Relaxed structures from a DFT study of gaseous Ti(NH2)2; name: diamidotitanium

They can include metastable forms and fragments. An ion may have rearranged or come apart. Learned potentials proposed many of the starting structures.

The neutral form of Ti(NH2)2 (4 H, 2 N and 1 Ti atoms, triplet), relaxed in ωB97X-D3(BJ):
7
pbc="F F F"
Ti -0.139 -0.568 -0.575
N 1.523 -0.774 0.376
H 1.882 -0.217 1.139
H 2.209 -1.493 0.169
N -1.531 0.75 -0.395
H -2.374 0.77 -0.959
H -1.571 1.532 0.245

The cation of Ti(NH2)2 (4 H, 2 N and 1 Ti atoms, charge +1, doublet), relaxed in ωB97X-D3(BJ):
7
pbc="F F F"
Ti 0.319 0.527 -0.756
N -1.347 -0.265 -0.822
H -2.036 -0.239 -1.568
H -1.719 -0.824 -0.058
N 1.382 0.323 0.739
H 1.09 -0.217 1.549
H 2.311 0.695 0.917

The anion of Ti(NH2)2 (4 H, 2 N and 1 Ti atoms, charge -1, doublet), relaxed in ωB97X-D3(BJ):
7
pbc="F F F"
Ti -0.101 -0.444 -0.475
N 1.613 -0.754 0.412
H 2.144 -0.303 1.143
H 2.141 -1.563 0.089
N -1.6 0.806 -0.359
H -2.354 0.659 -1.029
H -1.842 1.598 0.218
